Relaxed surfaces of Rb3KLi2Fe2F12 (R3m)

Miller indices refer to the conventional cell with roughly a = 5.8 Å, c = 28.5 Å. A slab's termination, or an adsorbate's site, needn't be the most stable one. Unless it was free, the lattice is the bulk crystal's, which may come from another functional.

A (01-12) slab (36 F, 6 Fe, 3 K, 6 Li and 9 Rb atoms), relaxed in r2SCAN with the first 20 atoms held:
60
Lattice="5.8268 0 0 0 10.0781 0 0 0 29.5431" pbc="T T F"
K 2.913 5.888 12.707
F 0 6.197 12.895
Rb 0 3.295 13.573
F 1.595 0.823 13.675
F 4.231 0.823 13.675
F 2.913 3.32 13.744
Li 2.913 9.161 13.866
F 1.397 8.002 14.384
F 4.429 8.002 14.384
Fe 2.913 1.69 14.789
Fe 0 6.698 14.778
F 1.392 5.392 15.168
F 4.435 5.392 15.168
Li 2.913 4.26 15.699
F 2.913 0.061 15.827
F 1.589 2.554 15.906
F 4.238 2.554 15.906
Rb 0 0.053 15.994
F 0 7.194 16.666
Rb 2.913 7.471 16.836
F 2.913 7.652 8.26
K 0 7.674 8.378
Rb 2.913 4.868 8.77
F 1.315 2.492 8.906
F 4.512 2.492 8.906
F 0 5.063 8.864
Li 0 0.847 9.375
F 1.463 9.62 9.612
F 4.364 9.62 9.612
Fe 0 3.419 9.911
Fe 2.913 8.37 10.032
F 1.512 7.07 10.507
F 4.315 7.07 10.507
Li 0 5.902 11.029
F 0 1.791 11.052
F 1.312 4.28 11.071
F 4.515 4.28 11.071
Rb 2.913 1.737 11.17
F 2.913 8.923 11.906
Rb 0 9.161 12.125
K 0 4.225 17.412
F 2.913 4.515 17.632
Rb 2.913 1.599 18.39
F 0 1.547 18.489
F 1.304 9.134 18.519
F 4.523 9.134 18.519
Li 0 7.489 18.556
F 1.499 6.325 19.089
F 4.328 6.325 19.089
Fe 2.913 5.026 19.513
Fe 0 10.01 19.668
F 1.464 3.762 19.877
F 4.363 3.762 19.877
Li 0 2.501 20.134
F 1.318 0.87 20.657
F 4.509 0.87 20.657
F 0 8.394 20.751
Rb 2.913 8.535 20.779
F 2.913 5.696 21.314
Rb 0 5.692 21.409

A (11-20) slab (48 F, 8 Fe, 4 K, 8 Li and 12 Rb atoms), relaxed in r2SCAN:
80
Lattice="10.0781 0 0 -3.3689 9.5135 0 0 0 27.4349" pbc="T T F"
F 6.091 1.13 8.124
F 0.688 8.346 8.103
F -0.344 4.398 8.227
F 6.914 5.188 8.322
Fe 1.703 9.486 9.206
F 3.454 1.058 9.321
Rb 0.745 2.132 9.344
Rb 5.073 3.446 9.274
Rb 1.617 6.022 9.27
F 3.293 8.385 9.341
Fe 8.364 4.78 9.456
F -1.262 6.688 9.547
Li 7.42 1.088 9.583
F 7.906 2.872 9.61
K 5.97 7.32 9.559
Li -0.687 8.448 9.551
F 8.806 0.347 10.712
F 5.894 1.066 10.699
F 0.845 8.42 10.683
F 2.567 3.66 10.764
F 4.194 5.843 10.776
F -2.084 9.131 10.757
F -0.38 4.393 10.903
F 7.116 5.144 10.986
Fe 3.375 4.751 12.139
Fe 10.07 0.014 12.173
Rb 3.48 1.196 12.239
F 0.488 1.892 12.181
F 4.991 3.697 12.227
F 1.759 5.798 12.206
F 6.189 7.648 12.24
Rb 3.239 8.302 12.244
K 7.573 2.763 12.319
Li 0.739 3.881 12.318
Rb -0.906 6.798 12.337
Li 5.968 5.652 12.381
F 2.476 3.636 13.449
F 8.724 0.429 13.507
F 4.254 5.876 13.466
F -2.072 9.142 13.565
F -0.387 4.385 13.87
F 7.039 5.185 13.928
F 5.938 1.119 13.968
F 0.791 8.392 13.986
Li 7.652 0.896 15.054
Rb 0.779 2.041 15.098
K 5.889 7.52 15.115
Li -0.946 8.638 15.117
F 3.443 1.042 15.229
F 7.873 2.891 15.195
Rb 4.924 3.545 15.191
Rb 1.796 5.953 15.196
F 3.307 8.454 15.208
Fe 8.385 4.771 15.262
F -1.196 6.649 15.254
Fe 1.691 9.508 15.295
F 8.8 0.387 16.449
F -2.065 9.149 16.532
F 5.878 1.086 16.659
F -0.399 4.375 16.678
F 7.121 5.103 16.722
F 4.21 5.823 16.736
F 0.882 8.417 16.671
F 2.529 3.663 16.752
F 6.221 7.629 17.824
F 0.423 1.931 17.888
K 7.654 2.563 17.876
Li 0.998 3.691 17.884
Li 5.736 5.845 17.852
Fe 10.049 0.023 17.979
F 4.978 3.628 18.094
F 1.77 5.815 18.114
Rb -0.939 6.889 18.091
Rb 3.301 1.265 18.165
Fe 3.387 4.729 18.229
Rb 3.388 8.203 18.161
F 8.599 0.432 19.113
F -2.028 9.155 19.208
F 2.372 3.589 19.332
F 4.407 5.887 19.311

A (01-12) slab (36 F, 6 Fe, 3 K, 6 Li and 9 Rb atoms), relaxed in r2SCAN with the first 20 atoms held:
60
Lattice="5.8268 0 0 0 10.0781 0 0 0 29.4984" pbc="T T F"
F 2.913 8.879 12.707
Rb 0 9.156 12.878
K 2.913 5.888 13.505
F 0 6.197 13.693
Rb 0 3.295 14.371
F 1.595 0.823 14.473
F 4.231 0.823 14.473
F 2.913 3.32 14.542
Li 2.913 9.161 14.664
F 1.397 8.002 15.182
F 4.429 8.002 15.182
Fe 2.913 1.69 15.587
Fe 0 6.698 15.576
F 1.392 5.392 15.966
F 4.435 5.392 15.966
Li 2.913 4.26 16.497
F 2.913 0.061 16.625
F 1.589 2.554 16.704
F 4.238 2.554 16.704
Rb 0 0.053 16.792
F 0 0.061 8.079
Rb 2.913 0.599 8.135
F 2.913 7.779 9.004
K 0 7.798 9.057
F 1.362 2.527 9.595
F 4.465 2.527 9.595
F 0 5.045 9.634
Rb 2.913 4.974 9.595
Li 0 0.75 9.753
F 1.535 9.66 10.461
F 4.292 9.66 10.461
Fe 0 3.379 10.647
Fe 2.913 8.346 10.852
F 1.511 7.047 11.259
F 4.316 7.047 11.259
F 0 1.784 11.745
F 1.306 4.25 11.827
F 4.521 4.25 11.827
Li 0 5.873 11.775
Rb 2.913 1.754 11.992
F 0 7.159 17.469
Rb 2.913 7.558 17.678
K 0 4.203 18.169
F 2.913 4.604 18.332
Rb 2.913 1.577 19.191
F 0 1.66 19.295
F 1.325 9.229 19.326
F 4.502 9.229 19.326
Li 0 7.46 19.767
F 1.604 6.378 20.112
F 4.223 6.378 20.112
Fe 2.913 5 20.159
Fe 0 0.03 20.451
F 1.538 3.8 20.64
F 4.289 3.8 20.64
Li 0 2.606 21.03
F 1.314 0.964 21.46
F 4.513 0.964 21.46
F 0 8.478 21.476
Rb 2.913 8.659 21.688

A (10-14) slab (36 F, 6 Fe, 3 K, 6 Li and 9 Rb atoms), relaxed in r2SCAN with the first 24 atoms held:
60
Lattice="5.8268 0 0 0 11.6413 0 0 0 28.3276" pbc="T T F"
F 0 5.747 11.965
Rb 2.913 5.879 12.068
Rb 0 8.685 12.142
F 2.913 8.839 12.22
Li 2.913 10.979 12.578
F 1.516 3.337 12.88
F 4.311 3.337 12.88
F 2.913 1.08 13.497
K 0 0.747 13.641
F 1.589 10.165 14.092
F 4.238 10.165 14.092
Fe 2.913 2.907 14.173
F 1.595 7.344 14.22
F 4.231 7.344 14.22
Fe 2.913 8.754 14.154
Rb 0 5.035 14.727
F 2.913 4.735 14.855
F 1.521 2.473 15.465
F 4.306 2.473 15.465
Li 2.913 6.498 15.752
F 2.913 8.664 16.083
Rb 0 8.795 16.186
F 0 0.114 16.338
Rb 2.913 11.602 16.26
Rb 0 2.934 8.089
F 0 6.042 8.119
F 1.357 0.582 8.831
F 4.469 0.582 8.831
Li 0 8.023 8.868
F 0 9.813 9.322
K 2.913 9.618 9.696
Fe 0 0.032 10.03
Fe 0 5.801 10.011
F 1.301 7.294 10.006
F 4.526 7.294 10.006
F 1.297 4.378 10.082
F 4.53 4.378 10.082
Rb 2.913 2.072 10.671
F 0 1.825 10.854
F 1.397 11.169 11.341
F 4.43 11.169 11.341
Li 0 3.587 11.66
Li 0 2.232 16.657
F 1.4 6.277 16.994
F 4.426 6.277 16.994
F 0 3.979 17.475
K 2.913 3.758 17.604
F 1.305 1.485 18.225
F 4.522 1.485 18.225
Fe 0 0.066 18.3
Fe 0 5.76 18.29
F 1.292 10.212 18.313
F 4.535 10.212 18.313
Rb 2.913 7.808 18.818
F 0 7.631 19.032
Li 0 9.453 19.415
F 1.373 5.189 19.468
F 4.454 5.189 19.468
Rb 0 2.872 20.242
F 0 11.488 20.194

A (01-15) slab (36 F, 6 Fe, 3 K, 6 Li and 9 Rb atoms), relaxed in r2SCAN with the first 20 atoms held:
60
Lattice="5.8268 0 0 2.9134 12.6879 0 0 0 26.8054" pbc="T T F"
F 4.231 6.955 11.728
F 7.422 6.955 11.728
Rb 5.827 9.284 12.56
F 2.913 9.243 12.728
K 2.913 12.013 12.729
F 5.827 12.229 13.02
F 5.827 2.397 13.111
Fe 2.913 7.34 13.086
Rb 2.913 2.59 13.373
F 2.913 5.442 13.438
Rb 5.827 5.371 13.589
F 4.238 7.722 14.446
F 7.416 7.722 14.446
F 4.435 10.631 14.826
F 7.219 10.631 14.826
Li 2.913 9.382 14.893
Li 5.827 1.925 15.031
Fe 5.827 11.988 14.954
F 1.516 0.656 15.077
F 4.311 0.656 15.077
F 4.423 10.434 8.027
F 7.231 10.434 8.027
Rb 2.913 12.605 8.74
F 5.827 12.677 9
Fe 5.827 10.672 9.202
K 2.913 2.839 9.3
F 5.827 2.826 9.27
F 2.913 5.519 9.369
Rb 5.827 5.954 9.544
Rb 2.913 8.683 9.636
F 5.827 8.812 9.755
F 4.531 11.094 10.663
F 7.122 11.094 10.663
Li 5.827 12.648 10.989
F 1.406 1.292 11.105
F 4.421 1.292 11.105
Fe 5.827 2.629 11.171
Li 2.913 5.317 11.154
F 1.383 4.001 11.35
F 4.444 4.001 11.35
F 1.305 3.491 15.65
F 4.522 3.491 15.65
Rb 2.913 5.833 16.341
K 5.827 8.51 16.282
F 5.827 5.848 16.543
F 2.913 8.983 16.699
Fe 5.827 3.9 17.026
F 5.827 11.772 16.991
Rb 2.913 11.932 17.029
F 5.827 1.998 17.453
Rb 2.913 2.14 17.511
F 1.322 4.42 18.286
F 4.505 4.42 18.286
Li 5.827 6.122 18.486
Li 5.827 10.739 18.535
F 4.315 7.428 18.569
F 7.339 7.428 18.569
Fe 2.913 8.691 18.554
F 4.226 10.071 18.904
F 7.427 10.071 18.904
